Relaxed structures from a DFT study of these cases:
- Ru in place of one Mo atom in the top plane of the stepped Mo(321) surface
- Ru in place of one Mo atom 0.7 Å below the stepped Mo(321) surface
- Ru in place of one Mo atom 2.3 Å below the stepped Mo(321) surface
- Ru in place of one Mo atom 4.0 Å below the stepped Mo(321) surface

They can include metastable forms, forms that only their symmetry keeps from distorting, and reference structures, such as a clean host or a free molecule. Many lattices were held, and may come from another functional. Learned potentials proposed many of the starting structures, and made any amorphous part.

A slab (38 Mo and 1 Ru atoms), relaxed in rev-vdW-DF2 with the first 12 atoms held:
39
Lattice="8.1806 0 0 -3.6358 6.802 0 0 0 23.6" pbc="T T F"
Mo 0.909 1.943 5.5
Mo 3.636 1.943 5.5
Mo 6.363 1.943 5.5
Mo 0 4.373 6.341
Mo 2.727 4.373 6.341
Mo 5.454 4.373 6.341
Mo 0 0 7.183
Mo 2.727 0 7.183
Mo 5.454 0 7.183
Mo -0.909 2.429 8.025
Mo 1.818 2.429 8.025
Mo 4.545 2.429 8.025
Mo -1.851 4.844 8.808
Mo 0.876 4.848 8.809
Mo 3.601 4.842 8.806
Mo 0.882 0.465 9.68
Mo 3.607 0.467 9.68
Mo 6.335 0.469 9.679
Mo -0.012 2.909 10.518
Mo 2.707 2.914 10.527
Mo 5.437 2.905 10.517
Mo -0.899 5.335 11.394
Mo 1.823 5.341 11.386
Mo 4.551 5.344 11.371
Mo 1.827 0.965 12.229
Mo 4.549 0.961 12.221
Mo 7.284 0.96 12.231
Mo 6.343 3.395 13.014
Mo 0.895 3.393 13.064
Mo 3.633 3.397 13.056
Mo -2.748 5.793 13.919
Mo 2.701 5.806 13.936
Mo -0.01 5.842 13.952
Mo -0.063 1.404 14.63
Mo 2.66 1.452 14.634
Mo 5.388 1.459 14.612
Ru -0.911 3.832 15.295
Mo 1.809 3.838 15.397
Mo 4.495 3.845 15.388

A slab (38 Mo and 1 Ru atoms), relaxed in rev-vdW-DF2 with the first 12 atoms held:
39
Lattice="8.1806 0 0 -3.6358 6.802 0 0 0 23.6" pbc="T T F"
Mo 0.909 1.943 5.5
Mo 3.636 1.943 5.5
Mo 6.363 1.943 5.5
Mo 0 4.373 6.341
Mo 2.727 4.373 6.341
Mo 5.454 4.373 6.341
Mo 0 0 7.183
Mo 2.727 0 7.183
Mo 5.454 0 7.183
Mo -0.909 2.429 8.025
Mo 1.818 2.429 8.025
Mo 4.545 2.429 8.025
Mo -1.849 4.846 8.807
Mo 0.875 4.845 8.811
Mo 3.604 4.847 8.807
Mo 0.886 0.467 9.675
Mo 3.607 0.47 9.685
Mo 6.335 0.464 9.669
Mo -0.017 2.9 10.526
Mo 2.715 2.91 10.524
Mo 5.44 2.911 10.521
Mo -0.899 5.34 11.39
Mo 1.83 5.345 11.374
Mo 4.564 5.338 11.387
Mo 7.275 0.947 12.185
Mo 1.823 0.965 12.229
Mo 4.556 0.963 12.242
Mo 0.931 3.416 13.045
Mo 3.645 3.392 13.055
Mo 6.37 3.376 13.057
Mo -0.041 5.814 13.945
Mo 2.714 5.827 13.915
Mo -2.746 5.798 13.969
Ru -0.067 1.441 14.522
Mo 2.657 1.421 14.645
Mo 5.37 1.434 14.648
Mo -0.96 3.814 15.383
Mo 1.784 3.826 15.352
Mo 4.52 3.828 15.39

A slab (38 Mo and 1 Ru atoms), relaxed in rev-vdW-DF2 with the first 12 atoms held:
39
Lattice="8.1806 0 0 -3.6358 6.802 0 0 0 23.6" pbc="T T F"
Mo 0.909 1.943 5.5
Mo 3.636 1.943 5.5
Mo 6.363 1.943 5.5
Mo 0 4.373 6.341
Mo 2.727 4.373 6.341
Mo 5.454 4.373 6.341
Mo 0 0 7.183
Mo 2.727 0 7.183
Mo 5.454 0 7.183
Mo -0.909 2.429 8.025
Mo 1.818 2.429 8.025
Mo 4.545 2.429 8.025
Mo -1.848 4.845 8.811
Mo 0.877 4.844 8.807
Mo 3.605 4.847 8.807
Mo 0.882 0.468 9.677
Mo 3.614 0.476 9.669
Mo 6.343 0.465 9.687
Mo -0.023 2.915 10.536
Mo 2.715 2.908 10.518
Mo 5.437 2.913 10.498
Mo 1.831 5.336 11.376
Mo 4.576 5.319 11.388
Mo -0.89 5.352 11.366
Mo 1.825 0.961 12.216
Mo 4.568 0.979 12.229
Mo 7.283 0.954 12.218
Ru -1.81 3.4 13.035
Mo 0.915 3.394 13.044
Mo 3.655 3.389 13.047
Mo -2.765 5.85 13.931
Mo -0.044 5.802 13.907
Mo 2.702 5.816 13.919
Mo 2.651 1.417 14.627
Mo 5.347 1.401 14.645
Mo -0.092 1.465 14.614
Mo -0.965 3.837 15.36
Mo 1.798 3.837 15.358
Mo 4.527 3.835 15.35

A slab (38 Mo and 1 Ru atoms), relaxed in rev-vdW-DF2 with the first 12 atoms held:
39
Lattice="8.1806 0 0 -3.6358 6.802 0 0 0 23.6" pbc="T T F"
Mo 0.909 1.943 5.5
Mo 3.636 1.943 5.5
Mo 6.363 1.943 5.5
Mo 0 4.373 6.341
Mo 2.727 4.373 6.341
Mo 5.454 4.373 6.341
Mo 0 0 7.183
Mo 2.727 0 7.183
Mo 5.454 0 7.183
Mo -0.909 2.429 8.025
Mo 1.818 2.429 8.025
Mo 4.545 2.429 8.025
Mo -1.866 4.849 8.823
Mo 0.872 4.842 8.809
Mo 3.593 4.844 8.793
Mo 6.353 0.447 9.685
Mo 0.886 0.481 9.667
Mo 3.607 0.465 9.674
Mo -0.021 2.907 10.519
Mo 2.722 2.921 10.523
Mo 5.437 2.895 10.506
Mo -0.893 5.337 11.365
Mo 1.824 5.339 11.37
Ru 4.576 5.337 11.383
Mo 1.805 0.939 12.213
Mo 4.546 0.96 12.215
Mo 7.266 0.969 12.222
Mo 0.898 3.392 13.041
Mo 3.62 3.383 13.047
Mo 6.336 3.422 13.029
Mo -2.745 5.826 13.943
Mo -0.042 5.817 13.916
Mo 2.695 5.808 13.885
Mo -0.093 1.429 14.607
Mo 2.629 1.414 14.628
Mo 5.361 1.424 14.615
Mo -0.987 3.841 15.361
Mo 1.766 3.847 15.351
Mo 4.489 3.851 15.356
